Relaxed structures: Pm-3m HfIr3(111) on R-3 MgTiO3(01-12)

2 cells of HfIr3(111) on 2 of MgTiO3(01-12), with [10-1] along [01-1-1]; the film is strained by +4.9% and −1.9% in the plane and −0.4% along its normal. The learned potential PET-MAD placed the film on the substrate, for up to three pairs of terminations. DFT then relaxed up to 6 Å on each side of the interface, with the rest of the substrate held and the rest of the film rigid, and the same atoms of each slab alone.

The interface (12 Hf, 36 Ir, 20 Mg, 60 O and 20 Ti atoms), relaxed in r2SCAN+rVV10:
148
Lattice="0 5.4458 0 -10.0892 0 0 0 0 44.8" pbc="T T F"
O -5.751 3.89 7.243
O -0.706 3.89 7.243
O -6.65 1.094 7.368
O -1.605 1.094 7.368
Mg -7.435 2.95 7.673
Mg -2.391 2.95 7.673
Ti -5.234 0.079 7.768
Ti -0.189 0.079 7.768
O -9.027 1.642 8.238
O -3.982 1.642 8.238
O -8.505 4.521 8.39
O -3.46 4.521 8.39
Ti -7.674 0.558 9.121
Ti -2.629 0.558 9.121
Mg -10.023 3.153 9.133
Mg -4.978 3.153 9.133
O -5.886 5.251 9.49
O -0.841 5.251 9.49
O -6.851 2.476 9.612
O -1.806 2.476 9.612
O -8.28 0.663 10.876
O -3.236 0.663 10.876
O -9.241 3.347 11.013
O -4.196 3.347 11.013
Ti -7.554 2.595 11.309
Ti -2.51 2.595 11.309
Mg -5.049 5.286 11.329
Mg -0.004 5.286 11.329
O -6.578 3.998 12.048
O -1.534 3.998 12.048
O -6.029 1.432 12.135
O -0.984 1.432 12.135
Mg -7.567 0.131 12.859
Mg -2.522 0.131 12.859
Ti -5.045 2.844 12.865
Ti 0 2.844 12.865
O -8.409 2.078 13.154
O -3.364 2.078 13.154
O -9.393 4.775 13.269
O -4.348 4.775 13.269
O -5.741 2.989 14.594
O -0.697 2.989 14.594
O -6.725 0.241 14.709
O -1.681 0.241 14.709
Mg -7.567 2.188 15.004
Mg -2.522 2.188 15.004
Ti -5.045 4.92 14.998
Ti 0 4.92 14.998
O -9.105 0.886 15.728
O -4.061 0.886 15.728
O -8.551 3.769 15.826
O -3.506 3.769 15.826
Mg -5.045 2.467 16.551
Mg 0 2.467 16.551
Ti -7.567 5.181 16.557
Ti -2.522 5.181 16.557
O -5.886 4.414 16.846
O -0.842 4.414 16.846
O -6.87 1.666 16.96
O -1.826 1.666 16.96
O -8.264 5.325 18.285
O -3.219 5.325 18.285
O -9.247 2.578 18.401
O -4.203 2.578 18.401
Ti -7.567 1.811 18.689
Ti -2.522 1.811 18.689
Mg -5.045 4.525 18.695
Mg 0 4.525 18.695
O -6.588 3.216 19.416
O -1.547 3.216 19.404
O -6.027 0.663 19.517
O -0.99 0.658 19.513
Ti -5.035 2.062 20.241
Ti -0.002 2.06 20.227
Mg -7.574 4.802 20.248
Mg -2.539 4.79 20.25
O -8.413 1.313 20.535
O -3.371 1.303 20.552
O -9.414 4.008 20.647
O -4.369 3.998 20.688
O -0.724 2.21 21.933
O -5.741 2.21 21.968
O -6.723 4.904 22.079
O -1.72 4.857 22.09
Mg -2.513 1.358 22.443
Mg -7.56 1.464 22.393
Ti -5.103 4.111 22.396
Ti -0.044 4.134 22.351
O -9.123 0.12 23.068
O -4.059 0.034 23.178
O -8.605 3.017 23.214
O -3.565 2.911 23.311
Mg -10.056 1.732 23.803
Mg -5.048 1.638 23.875
Ti -7.704 4.55 24.018
Ti -2.6 4.358 24.064
O -0.945 3.522 24.192
O -6.769 0.783 24.291
O -1.648 0.761 24.325
O -6.071 3.527 24.266
Ir -6.248 0.718 26.346
Hf -1.272 0.737 26.295
Hf -6.138 3.427 26.316
Ir -1.026 3.47 26.313
Ir -8.782 1.989 26.417
Ir -3.674 2.145 26.397
Ir -8.704 4.785 26.378
Ir -3.733 4.87 26.407
Hf -7.862 0.729 28.616
Ir -2.804 0.729 28.603
Ir -5.337 2.078 28.577
Ir -0.303 2.086 28.57
Ir -7.82 3.457 28.568
Hf -2.805 3.463 28.575
Ir -5.389 4.811 28.607
Ir -0.334 4.814 28.589
Ir -9.492 0.728 30.84
Ir -6.962 2.084 30.826
Ir -1.92 2.102 30.825
Hf -9.486 3.449 30.828
Ir -4.439 3.446 30.834
Ir -6.964 4.803 30.838
Ir -1.923 4.822 30.834
Hf -4.445 0.726 30.851
Ir -6.065 0.729 33.09
Hf -1.02 0.729 33.09
Ir -8.587 2.091 33.09
Ir -3.543 2.091 33.09
Hf -6.065 3.452 33.09
Ir -1.02 3.452 33.09
Ir -8.587 4.814 33.09
Ir -3.543 4.814 33.09
Ir -2.668 0.728 35.348
Ir -7.713 3.451 35.348
Hf -7.715 0.729 35.358
Ir -5.182 2.086 35.353
Ir -0.135 2.091 35.352
Hf -2.67 3.452 35.358
Ir -5.179 4.814 35.352
Ir -0.138 4.809 35.353
Hf -4.285 0.729 37.52
Ir -6.806 2.078 37.543
Ir -1.754 2.087 37.543
Hf -9.33 3.451 37.52
Ir -6.799 4.81 37.543
Ir -1.761 4.801 37.543
Ir -9.314 0.726 37.559
Ir -4.269 3.448 37.559

The strained slab of Pm-3m HfIr3(111) alone (12 Hf and 36 Ir atoms), relaxed in r2SCAN+rVV10:
48
Lattice="0 5.4458 0 -10.0892 0 0 0 0 25.6" pbc="T T F"
Ir -6.367 0.736 7.241
Hf -1.263 0.737 7.203
Hf -6.308 3.459 7.203
Ir -1.323 3.459 7.241
Ir -8.846 2.094 7.259
Ir -3.801 2.1 7.259
Ir -8.846 4.823 7.259
Ir -3.801 4.817 7.259
Hf -7.946 0.736 9.44
Ir -2.854 0.736 9.419
Ir -5.434 2.109 9.409
Ir -0.389 2.085 9.408
Ir -7.899 3.459 9.419
Hf -2.901 3.459 9.44
Ir -5.434 4.808 9.408
Ir -0.389 4.832 9.409
Ir -9.566 0.736 11.676
Hf -4.513 0.736 11.681
Ir -7.032 2.097 11.675
Ir -1.988 2.097 11.675
Hf -9.557 3.459 11.681
Ir -4.522 3.459 11.676
Ir -7.032 4.82 11.675
Ir -1.988 4.82 11.675
Ir -6.139 0.736 13.931
Hf -1.095 0.736 13.931
Ir -8.662 2.097 13.931
Ir -3.617 2.097 13.931
Hf -6.139 3.459 13.931
Ir -1.095 3.459 13.931
Ir -8.662 4.82 13.931
Ir -3.617 4.82 13.931
Hf -7.789 0.735 16.199
Ir -2.742 0.734 16.189
Ir -5.257 2.092 16.194
Ir -0.209 2.098 16.194
Ir -7.787 3.457 16.189
Hf -2.745 3.458 16.199
Ir -5.254 4.821 16.194
Ir -0.212 4.815 16.194
Ir -9.388 0.732 18.401
Hf -4.36 0.735 18.362
Ir -6.88 2.085 18.385
Ir -1.829 2.094 18.385
Hf -9.404 3.458 18.362
Ir -4.344 3.455 18.401
Ir -6.873 4.817 18.385
Ir -1.835 4.808 18.385
